Relaxed crystal structures

Zr2AsTe2 (R-3m), relaxed in r2SCAN+D4:
{"group": "R-3m", "cell": {"a": 3.908, "c": 30.055}, "sites": [["As", "3a", 0, 0, 0], ["Zr", "6c", 0, 0, 0.3841], ["Te", "6c", 0, 0, 0.2217]]}

ZrTe (P63/mmc), relaxed in r2SCAN+D4:
{"group": "P6_3/mmc", "cell": {"a": 3.746, "c": 7.871}, "sites": [["Zr", "2a", 0, 0, 0], ["Te", "2c", "1/3", "2/3", 0.25]]}

ZrNb2Te6 (P-31m), relaxed in r2SCAN+D4:
{"group": "P-31m", "cell": {"a": 6.579, "c": 6.868}, "sites": [["Zr", "1a", 0, 0, 0], ["Nb", "2c", "1/3", "2/3", 0], ["Te", "6k", 0.3397, 0, 0.2621]]}

ZrTa2Te6 (P-31m), relaxed in r2SCAN+D4:
{"group": "P-31m", "cell": {"a": 6.574, "c": 6.902}, "sites": [["Zr", "1a", 0, 0, 0], ["Ta", "2c", "1/3", "2/3", 0], ["Te", "6k", 0.3417, 0, 0.2592]]}

AlZr2Te2 (I4/mmm), relaxed in PBE:
{"group": "I4/mmm", "cell": {"a": 3.763, "c": 16.936}, "sites": [["Al", "2a", 0, 0, 0], ["Zr", "4e", 0, 0, 0.4114], ["Te", "4e", 0, 0, 0.1698]]}

ZrTaNbTe6 (P312), relaxed in r2SCAN+D4:
{"group": "P312", "cell": {"a": 6.59, "c": 6.883}, "sites": [["Zr", "1a", 0, 0, 0], ["Nb", "1c", "1/3", "2/3", 0], ["Ta", "1e", "2/3", "1/3", 0], ["Te", "6l", 0.3418, 0.0021, 0.2602]]}

LuZr2Te2 (I4mm), relaxed in PBE:
{"group": "I4mm", "cell": {"a": 3.865, "c": 18.996}, "sites": [["Zr", "2a", 0, 0, 0], ["Zr", "2a", 0, 0, 0.4122], ["Lu", "2a", 0, 0, 0.5994], ["Te", "2a", 0, 0, 0.1633], ["Te", "2a", 0, 0, 0.8427]]}
